Relaxed surfaces of ZnTiO3 (R3c)

Miller indices refer to the conventional cell with roughly a = 5.1 Å, c = 13.7 Å. A slab's termination, or an adsorbate's site, needn't be the most stable one. Unless it was free, the lattice is the bulk crystal's, which may come from another functional.

A (11-20) slab (36 O, 12 Ti and 12 Zn atoms), relaxed in r2SCAN+U:
60
Lattice="-4.7587 7.4182 0 -6.1231 -7.4182 0 0 0 21.7585" pbc="T T F"
O -4.664 -3.392 6.085
O -3.995 4.023 6.087
O -6.667 -0.643 6.205
O -1.223 -0.638 6.203
O -8.299 1.738 6.487
O -2.868 1.734 6.483
Zn -5.48 -5.253 6.869
Zn -5.912 -2.219 6.945
Zn -4.8 2.162 6.884
Zn -5.231 5.205 6.952
Ti -7.997 0.027 7.104
Ti -2.557 0.027 7.102
Ti -3.29 -3.712 7.205
Ti -2.612 3.71 7.198
O -6.876 -4.089 7.482
O -6.19 3.324 7.521
O -3.103 -1.872 7.649
O -8.552 -1.87 7.65
O -10.021 0.425 7.881
O -4.581 0.417 7.888
O -4.195 -4.261 8.767
O -7.241 0.36 8.81
O -1.8 0.364 8.809
O -3.51 3.156 8.763
O -5.85 -1.894 9.041
O -5.166 5.531 9.039
Ti -10.804 0.012 9.385
Ti -5.365 0.006 9.392
Zn -7.96 -1.652 9.497
Zn -2.517 -1.65 9.496
Zn -7.612 2.055 9.745
Zn -2.178 2.052 9.748
Ti -5.032 3.716 9.85
Ti -5.711 -3.702 9.86
O -6.196 -5.604 10.21
O -5.513 1.815 10.209
O -7.583 -3.34 10.438
O -6.901 4.083 10.441
O -9.298 -0.55 10.483
O -3.854 -0.553 10.486
O -4.928 -3.295 11.363
O -4.245 4.125 11.352
O -8.203 1.839 11.59
O -2.768 1.838 11.593
O -6.538 -0.384 11.778
O -1.098 -0.379 11.792
Ti -8.398 0.007 12.05
Ti -8.349 -3.682 12.139
Ti -2.958 0.004 12.055
Ti -7.663 3.738 12.141
Zn -6.265 -5.928 12.311
Zn -5.579 1.494 12.306
Zn -5.148 -1.551 12.384
Zn -4.463 5.866 12.378
O -8.666 -1.978 12.766
O -3.226 -1.976 12.77
O -7.018 -4.348 13.043
O -6.332 3.073 13.043
O -9.76 0.333 13.172
O -4.326 0.331 13.173

A (11-20) slab with H2O added as an adsorbate (2 H, 37 O, 12 Ti and 12 Zn atoms), relaxed in r2SCAN+U with the first 20 atoms held:
63
Lattice="-4.7587 7.4182 0 -6.1231 -7.4182 0 0 0 21.7585" pbc="T T F"
O -4.664 -3.392 6.085
O -3.995 4.023 6.087
O -6.667 -0.643 6.205
O -1.223 -0.638 6.203
O -8.299 1.738 6.487
O -2.868 1.734 6.483
Zn -5.48 -5.253 6.869
Zn -5.912 -2.219 6.945
Zn -4.8 2.162 6.884
Zn -5.231 5.205 6.952
Ti -7.997 0.027 7.104
Ti -2.557 0.027 7.102
Ti -3.29 -3.712 7.205
Ti -2.612 3.71 7.198
O -6.876 -4.089 7.482
O -6.19 3.324 7.521
O -3.103 -1.872 7.649
O -8.552 -1.87 7.65
O -10.021 0.425 7.881
O -4.581 0.417 7.888
O -3.543 3.138 8.725
O -4.2 -4.313 8.757
O -1.848 0.349 8.834
O -7.283 0.371 8.833
O -5.843 -1.903 9.016
O -5.2 5.551 9.017
Ti -10.84 0.011 9.349
Ti -5.404 0.011 9.366
Zn -2.63 -1.672 9.531
Zn -7.97 -1.574 9.546
Ti -5.768 -3.751 9.78
Zn -2.29 2.026 9.762
Ti -5.136 3.72 9.757
Zn -7.682 2.05 9.877
O -6.286 -5.623 10.209
O -5.536 1.821 10.155
O -7.628 -3.304 10.437
O -3.914 -0.502 10.512
O -9.384 -0.448 10.508
O -6.953 4.119 10.508
O -4.901 -3.404 11.245
O -4.237 4.037 11.216
O -6.819 -0.706 11.645
O -2.668 1.865 11.664
O -7.736 1.839 11.824
Ti -8.419 -3.631 12.103
Zn -5.361 -1.688 12.184
O -1.254 -0.413 12.203
Ti -8.582 -0.197 12.165
Ti -3.16 0.02 12.172
Zn -5.751 1.808 12.243
Zn -6.536 -5.963 12.317
Ti -2.99 -3.618 12.35
Zn -5.011 5.377 12.559
O -9.071 -1.947 12.84
O -3.534 -1.858 12.804
O -7.051 -4.167 13.053
O -4.567 0.615 13.081
O -6.119 3.75 13.069
O -9.69 0.78 13.19
H -4.44 -5.349 13.673
O -4.174 -4.364 13.892
H -5.026 -3.93 14.041

A (11-20) slab with H2O added as an adsorbate (2 H, 37 O, 12 Ti and 12 Zn atoms), relaxed in r2SCAN+U with the first 20 atoms held:
63
Lattice="-4.7587 7.4182 0 -6.1231 -7.4182 0 0 0 21.7585" pbc="T T F"
O -4.664 -3.392 6.085
O -3.995 4.023 6.087
O -6.667 -0.643 6.205
O -1.223 -0.638 6.203
O -8.299 1.738 6.487
O -2.868 1.734 6.483
Zn -5.48 -5.253 6.869
Zn -5.912 -2.219 6.945
Zn -4.8 2.162 6.884
Zn -5.231 5.205 6.952
Ti -7.997 0.027 7.104
Ti -2.557 0.027 7.102
Ti -3.29 -3.712 7.205
Ti -2.612 3.71 7.198
O -6.876 -4.089 7.482
O -6.19 3.324 7.521
O -3.103 -1.872 7.649
O -8.552 -1.87 7.65
O -10.021 0.425 7.881
O -4.581 0.417 7.888
O -1.758 0.425 8.729
O -4.147 -4.246 8.78
O -7.218 0.432 8.822
O -3.494 3.181 8.817
O -5.852 -1.868 9.006
O -5.199 5.462 9.07
Ti -10.849 -0.046 9.394
Ti -5.357 0.029 9.396
Zn -2.522 -1.834 9.502
Zn -7.892 -1.637 9.452
Zn -2.089 2.063 9.738
Ti -5.627 -3.649 9.821
Zn -7.698 2.023 9.929
Ti -4.997 3.678 9.949
O -6.116 -5.491 10.102
O -5.404 1.797 10.287
O -9.247 -0.643 10.444
O -3.768 -0.589 10.419
O -7.555 -3.322 10.457
O -6.883 3.916 10.518
O -4.735 -3.133 11.246
O -0.994 -0.165 11.215
O -4.17 4.212 11.493
O -2.723 1.85 11.629
O -6.531 -0.374 11.662
O -8.454 1.684 11.739
Ti -2.851 -0.016 11.907
Ti -8.446 -0.206 12.044
Zn -5.943 -6.005 12.079
Ti -8.357 -3.641 12.076
Zn -5.596 1.335 12.323
Ti -7.67 3.855 12.378
Zn -5.019 5.816 12.38
Zn -5.307 -1.625 12.521
O -2.236 -1.842 12.688
O -8.155 -2.089 12.855
O -6.862 -4.56 13.018
O -9.97 -0.168 13.086
O -4.276 0.06 13.054
O -6.445 2.852 13.093
H -6.196 -4.022 13.484
O -4.499 -3.073 13.68
H -4.211 -2.774 14.55

A (11-20) slab with NH3 added as an adsorbate (3 H, 1 N, 36 O, 12 Ti and 12 Zn atoms), relaxed in r2SCAN+U with the first 20 atoms held:
64
Lattice="-4.7587 7.4182 0 -6.1231 -7.4182 0 0 0 21.7585" pbc="T T F"
O -4.664 -3.392 6.085
O -3.995 4.023 6.087
O -6.667 -0.643 6.205
O -1.223 -0.638 6.203
O -8.299 1.738 6.487
O -2.868 1.734 6.483
Zn -5.48 -5.253 6.869
Zn -5.912 -2.219 6.945
Zn -4.8 2.162 6.884
Zn -5.231 5.205 6.952
Ti -7.997 0.027 7.104
Ti -2.557 0.027 7.102
Ti -3.29 -3.712 7.205
Ti -2.612 3.71 7.198
O -6.876 -4.089 7.482
O -6.19 3.324 7.521
O -3.103 -1.872 7.649
O -8.552 -1.87 7.65
O -10.021 0.425 7.881
O -4.581 0.417 7.888
O -4.199 -4.238 8.77
O -7.222 0.367 8.796
O -1.802 0.377 8.825
O -3.472 3.148 8.769
O -5.849 -1.922 9.044
O -5.163 5.554 8.997
Ti -10.794 0.03 9.376
Ti -5.362 -0.033 9.409
Zn -7.936 -1.732 9.525
Zn -2.512 -1.614 9.465
Zn -7.476 2.152 9.59
Zn -2.206 2.026 9.844
Ti -4.995 3.771 9.786
Ti -5.7 -3.704 9.953
O -5.482 1.841 10.173
O -6.196 -5.646 10.272
O -6.872 4.149 10.427
O -7.571 -3.39 10.541
O -9.319 -0.617 10.463
O -3.815 -0.563 10.497
O -4.214 4.154 11.273
O -4.92 -3.229 11.428
O -8.213 1.975 11.411
O -6.642 -0.554 11.532
O -2.929 1.797 11.689
Ti -8.285 0.213 11.793
O -1.079 -0.418 12.031
Ti -7.632 3.772 12.089
Ti -2.999 -0.223 12.152
Zn -5.068 1.844 12.199
Ti -8.345 -3.877 12.258
Zn -6.226 -6.118 12.404
Zn -4.338 5.813 12.537
Zn -5.376 -1.532 12.677
O -3.212 -1.982 12.852
O -6.302 3.079 12.973
O -6.977 -4.577 13.146
O -9.503 0.205 13.108
O -4.441 0.276 13.149
O -8.939 -2.547 13.276
H -6.217 -3.211 14.358
N -6.225 -2.188 14.371
H -7.221 -1.954 14.379
H -5.781 -1.834 15.21

A (11-20) slab with NH3 added as an adsorbate (3 H, 1 N, 36 O, 12 Ti and 12 Zn atoms), relaxed in r2SCAN+U with the first 20 atoms held:
64
Lattice="-4.7587 7.4182 0 -6.1231 -7.4182 0 0 0 21.7585" pbc="T T F"
O -4.664 -3.392 6.085
O -3.995 4.023 6.087
O -6.667 -0.643 6.205
O -1.223 -0.638 6.203
O -8.299 1.738 6.487
O -2.868 1.734 6.483
Zn -5.48 -5.253 6.869
Zn -5.912 -2.219 6.945
Zn -4.8 2.162 6.884
Zn -5.231 5.205 6.952
Ti -7.997 0.027 7.104
Ti -2.557 0.027 7.102
Ti -3.29 -3.712 7.205
Ti -2.612 3.71 7.198
O -6.876 -4.089 7.482
O -6.19 3.324 7.521
O -3.103 -1.872 7.649
O -8.552 -1.87 7.65
O -10.021 0.425 7.881
O -4.581 0.417 7.888
O -4.185 -4.256 8.772
O -7.223 0.364 8.801
O -1.793 0.355 8.806
O -3.505 3.178 8.774
O -5.84 -1.893 9.039
O -5.166 5.525 9.055
Ti -10.79 -0.003 9.394
Ti -5.355 0.014 9.395
Zn -2.501 -1.672 9.494
Zn -7.942 -1.645 9.482
Zn -7.598 2.048 9.743
Zn -2.141 2.071 9.698
Ti -5.698 -3.699 9.856
Ti -4.999 3.731 9.92
O -6.195 -5.592 10.195
O -5.495 1.815 10.224
O -7.572 -3.323 10.433
O -3.848 -0.586 10.489
O -9.272 -0.545 10.455
O -6.887 4.07 10.469
O -4.929 -3.302 11.375
O -4.245 4.16 11.427
O -2.798 1.868 11.52
O -8.236 1.817 11.562
O -6.516 -0.366 11.786
O -1.089 -0.332 11.808
Ti -8.408 -0.047 12.043
Ti -2.921 0.078 11.996
Ti -8.363 -3.642 12.112
Ti -7.697 3.693 12.132
Zn -6.232 -5.907 12.289
Zn -5.602 1.439 12.318
Zn -5.09 -1.529 12.374
O -3.213 -2.054 12.823
O -8.602 -1.937 12.765
Zn -4.544 5.916 12.759
O -7.086 -4.384 13.047
O -6.415 2.96 13.117
O -4.262 0.33 13.175
O -9.741 0.359 13.198
H -5.663 4.181 14.158
N -5.323 5.122 14.424
H -6.138 5.641 14.731
H -4.666 5.062 15.192

A (11-20) slab with NH3 added as an adsorbate (3 H, 1 N, 36 O, 12 Ti and 12 Zn atoms), relaxed in r2SCAN+U with the first 20 atoms held:
64
Lattice="-4.7587 7.4182 0 -6.1231 -7.4182 0 0 0 21.7585" pbc="T T F"
O -4.664 -3.392 6.085
O -3.995 4.023 6.087
O -6.667 -0.643 6.205
O -1.223 -0.638 6.203
O -8.299 1.738 6.487
O -2.868 1.734 6.483
Zn -5.48 -5.253 6.869
Zn -5.912 -2.219 6.945
Zn -4.8 2.162 6.884
Zn -5.231 5.205 6.952
Ti -7.997 0.027 7.104
Ti -2.557 0.027 7.102
Ti -3.29 -3.712 7.205
Ti -2.612 3.71 7.198
O -6.876 -4.089 7.482
O -6.19 3.324 7.521
O -3.103 -1.872 7.649
O -8.552 -1.87 7.65
O -10.021 0.425 7.881
O -4.581 0.417 7.888
O -4.206 -4.3 8.757
O -1.868 0.332 8.847
O -3.521 3.131 8.759
O -7.306 0.35 8.855
O -5.837 -1.888 9.009
O -5.167 5.538 9.019
Ti -10.855 -0.004 9.332
Ti -5.402 -0.003 9.346
Zn -8.055 -1.553 9.517
Zn -2.647 -1.635 9.552
Ti -5.789 -3.727 9.775
Zn -2.33 1.998 9.841
Ti -5.152 3.705 9.808
Zn -7.709 2.072 9.888
O -6.329 -5.602 10.143
O -5.605 1.802 10.157
O -7.615 -3.173 10.496
O -9.388 -0.406 10.515
O -3.926 -0.405 10.51
O -6.955 4.158 10.521
O -4.929 -3.437 11.245
O -4.252 4 11.262
O -2.389 1.986 11.825
O -7.807 1.918 11.863
O -6.843 -0.539 12.069
O -1.405 -0.508 12.113
Zn -6.668 -6.086 12.169
Ti -8.417 -3.531 12.152
Ti -8.72 -0.159 12.243
Zn -5.96 1.332 12.189
Ti -3.294 -0.137 12.267
Ti -3.04 -3.58 12.368
Zn -5.774 -2.07 12.539
Zn -5.076 5.375 12.581
O -9.234 -1.862 12.873
O -3.826 -1.826 12.873
O -9.901 0.825 13.147
O -4.432 0.879 13.145
O -6.994 -3.461 13.172
O -6.295 4.006 13.204
H -4.513 -5.205 13.965
N -4.093 -4.286 14.179
H -4.835 -3.69 14.527
H -8.164 3.033 14.917

A (11-20) slab (36 O, 12 Ti and 12 Zn atoms), relaxed in r2SCAN+U with the first 20 atoms held:
60
Lattice="-4.7587 7.4182 0 -6.1231 -7.4182 0 0 0 21.7585" pbc="T T F"
O -4.664 -3.392 6.085
O -3.995 4.023 6.087
O -6.667 -0.643 6.205
O -1.223 -0.638 6.203
O -8.299 1.738 6.487
O -2.868 1.734 6.483
Zn -5.48 -5.253 6.869
Zn -5.912 -2.219 6.945
Zn -4.8 2.162 6.884
Zn -5.231 5.205 6.952
Ti -7.997 0.027 7.104
Ti -2.557 0.027 7.102
Ti -3.29 -3.712 7.205
Ti -2.612 3.71 7.198
O -6.876 -4.089 7.482
O -6.19 3.324 7.521
O -3.103 -1.872 7.649
O -8.552 -1.87 7.65
O -10.021 0.425 7.881
O -4.581 0.417 7.888
O -4.202 -4.297 8.766
O -3.517 3.121 8.763
O -7.312 0.321 8.856
O -1.871 0.325 8.853
O -5.83 -1.883 9.008
O -5.149 5.541 9.01
Ti -10.839 0.007 9.347
Ti -5.398 0 9.353
Zn -8.087 -1.554 9.528
Zn -2.64 -1.552 9.528
Ti -5.81 -3.716 9.786
Ti -5.131 3.7 9.779
Zn -7.759 1.991 9.862
Zn -2.322 1.991 9.863
O -6.342 -5.597 10.142
O -5.657 1.818 10.146
O -7.635 -3.164 10.498
O -9.387 -0.386 10.53
O -3.945 -0.393 10.533
O -6.953 4.252 10.498
O -4.968 -3.425 11.261
O -4.286 3.994 11.254
O -7.845 1.989 11.834
O -2.406 1.991 11.833
Zn -6.7 -6.058 12.248
Ti -8.458 -3.529 12.157
Ti -3.014 -3.531 12.159
O -6.884 -0.505 12.195
O -1.444 -0.504 12.2
Zn -6.014 1.359 12.246
Ti -8.774 -0.165 12.312
Ti -3.333 -0.17 12.316
Zn -5.817 -2.066 12.659
Zn -5.133 5.353 12.655
O -9.307 -1.874 12.897
O -3.866 -1.878 12.902
O -9.898 0.884 13.15
O -7.049 -3.463 13.175
O -4.456 0.881 13.153
O -6.363 3.954 13.174
